Relaxed structures: P-3m1 CaMg2Sb2(0001) on Pn-3m SiC2N4(111)

4 cells of CaMg2Sb2(0001) on 1 of SiC2N4(111), with [1-210] along [10-1]; the film is strained by +0.9% and +0.9% in the plane and −0.5% along its normal. The learned potential PET-MAD placed the film on the substrate, for up to three pairs of terminations. DFT then relaxed up to 6 Å on each side of the interface, with the rest of the substrate held and the rest of the film rigid, and the same atoms of each slab alone.

The interface (20 C, 12 Ca, 24 Mg, 40 N, 24 Sb and 10 Si atoms), relaxed in r2SCAN+rVV10:
130
Lattice="9.3895 0 0 -4.6948 8.1316 0 0 0 51.84" pbc="T T F"
N 8.793 0.703 6.589
C 9.077 0.356 7.684
N -1.151 3.871 7.825
N 6.001 3.001 7.906
C 7.084 3.463 7.888
N 1.425 5.08 8.04
N 3.278 3.529 8.107
C 2.34 4.25 8.086
Si -0.212 5.194 8.061
N -0.926 6.671 8.062
N 4.189 0.91 8.218
C -0.659 7.87 8.162
Si 4.546 2.525 8.657
N -4.589 8.114 8.823
N 4.724 2.707 10.274
Si 0.005 -0.001 10.457
N -0.004 1.574 11.094
N -3.327 7.349 11.1
N 3.327 7.348 11.089
C 0 2.711 11.472
C 4.695 2.711 11.472
C -2.347 6.776 11.472
C 2.347 6.776 11.472
N 0 3.844 11.872
N -1.366 6.21 11.872
N 1.366 6.21 11.872
Si 0 5.421 12.43
N 4.695 2.711 12.673
N 0 5.421 14.103
Si 4.695 2.711 14.346
N 3.329 1.922 14.904
N 6.061 1.922 14.904
N 4.695 4.288 14.904
C 2.347 1.355 15.305
C 7.042 1.355 15.305
C 0 5.421 15.305
C 4.695 5.421 15.305
N 1.366 0.789 15.705
N 8.024 0.789 15.705
N 4.695 6.554 15.705
Si 0 0 16.263
N 0 5.421 16.507
N 0 0 17.936
Si 0 5.421 18.18
N -1.366 4.632 18.737
N 1.366 4.632 18.737
N 0 6.998 18.737
C 0 0 19.138
C 4.695 0 19.138
C -2.347 4.066 19.138
C 2.347 4.066 19.138
N 4.68 1.131 19.538
N 6.043 3.505 19.482
N 3.315 3.493 19.559
Si 4.707 2.716 20.09
N 9.321 0.026 20.347
N 4.839 2.768 21.774
Si 4.471 7.444 21.86
N 3.128 6.392 21.966
N -1.345 5.495 22.12
C -2.431 6.043 22.169
N -3.505 6.59 22.211
C 2.246 5.7 22.399
C 4.075 2.323 22.623
N 1.401 4.913 22.817
C -0.46 1.821 22.921
N -0.453 3.01 22.941
N 8.895 0.579 23.006
Si -0.294 4.728 23.254
N 3.356 1.931 23.512
Mg 2.32 3.439 24.596
Mg 3.689 0.437 24.996
Mg 8.568 0.067 25.152
Mg 6.152 4.066 25.416
Sb -0.759 5.515 25.591
Sb 3.819 5.445 25.888
Sb 6.188 1.361 25.992
Sb 1.393 1.395 26.284
Ca -3.331 6.841 27.849
Ca 1.53 6.778 27.763
Ca -0.886 2.698 27.872
Ca 3.799 2.728 27.895
Sb 8.488 0.006 29.703
Sb 1.452 4.096 29.682
Sb 6.167 4.095 29.651
Sb -0.879 8.114 29.653
Mg 1.46 1.367 30.586
Mg 6.155 1.367 30.586
Mg -0.887 5.432 30.586
Mg 3.807 5.432 30.586
Mg 3.807 0.011 32.572
Mg 8.502 0.011 32.572
Mg 1.46 4.077 32.572
Mg 6.155 4.077 32.572
Sb 1.46 1.366 33.487
Sb 6.154 1.366 33.487
Sb -0.888 5.432 33.487
Sb 3.807 5.432 33.487
Ca -0.888 2.722 35.329
Ca 3.807 2.722 35.329
Ca -3.235 6.787 35.329
Ca 1.46 6.787 35.329
Sb 3.807 0.011 37.171
Sb 8.502 0.011 37.171
Sb 1.46 4.077 37.171
Sb 6.155 4.077 37.171
Mg 1.46 1.367 38.086
Mg 6.155 1.367 38.086
Mg -0.887 5.432 38.086
Mg 3.807 5.432 38.086
Mg 3.807 0.011 40.073
Mg 8.502 0.011 40.073
Mg 1.46 4.077 40.073
Mg 6.155 4.077 40.073
Sb 1.46 1.366 40.988
Sb 6.154 1.366 40.988
Sb -0.888 5.432 40.988
Sb 3.807 5.432 40.988
Ca -0.888 2.726 42.798
Ca 3.807 2.726 42.798
Ca -3.235 6.792 42.798
Ca 1.46 6.792 42.798
Sb 3.804 0.012 44.744
Sb 8.498 0.012 44.744
Sb 1.456 4.077 44.744
Sb 6.151 4.077 44.744
Mg 1.454 1.366 45.311
Mg 6.149 1.366 45.311
Mg -0.893 5.432 45.311
Mg 3.802 5.432 45.311

The strained slab of P-3m1 CaMg2Sb2(0001) alone (12 Ca, 24 Mg and 24 Sb atoms), relaxed in r2SCAN+rVV10:
60
Lattice="9.3895 0 0 -4.6948 8.1316 0 0 0 33.6" pbc="T T F"
Mg 3.82 0.017 6.824
Mg 8.516 0.017 6.821
Mg 1.472 4.083 6.822
Mg 6.169 4.083 6.823
Sb 1.474 1.373 7.387
Sb 6.171 1.373 7.381
Sb -0.873 5.438 7.386
Sb 3.822 5.438 7.385
Ca -0.87 2.721 9.331
Ca 3.825 2.72 9.33
Ca -3.218 6.787 9.332
Ca 1.477 6.788 9.331
Sb 3.822 0.01 11.145
Sb 8.517 0.01 11.145
Sb 1.475 4.076 11.144
Sb 6.169 4.077 11.144
Mg 1.474 1.366 12.053
Mg 6.169 1.366 12.053
Mg -0.873 5.432 12.053
Mg 3.821 5.432 12.053
Mg 3.821 0.01 14.04
Mg 8.516 0.01 14.04
Mg 1.474 4.076 14.04
Mg 6.169 4.076 14.04
Sb 1.474 1.366 14.955
Sb 6.169 1.366 14.955
Sb -0.874 5.431 14.955
Sb 3.821 5.431 14.955
Ca -0.873 2.721 16.797
Ca 3.821 2.721 16.797
Ca -3.221 6.787 16.797
Ca 1.474 6.787 16.797
Sb 3.821 0.01 18.639
Sb 8.516 0.01 18.639
Sb 1.474 4.076 18.639
Sb 6.169 4.076 18.639
Mg 1.474 1.366 19.554
Mg 6.169 1.366 19.554
Mg -0.873 5.432 19.554
Mg 3.821 5.432 19.554
Mg 3.821 0.01 21.54
Mg 8.516 0.01 21.54
Mg 1.474 4.076 21.54
Mg 6.169 4.076 21.54
Sb 1.474 1.366 22.456
Sb 6.169 1.366 22.456
Sb -0.874 5.431 22.456
Sb 3.821 5.431 22.456
Ca -0.873 2.725 24.265
Ca 3.821 2.725 24.265
Ca -3.221 6.791 24.265
Ca 1.474 6.791 24.265
Sb 3.818 0.011 26.211
Sb 8.513 0.011 26.211
Sb 1.47 4.077 26.211
Sb 6.165 4.077 26.211
Mg 1.469 1.365 26.779
Mg 6.163 1.365 26.779
Mg -0.879 5.431 26.779
Mg 3.816 5.431 26.779
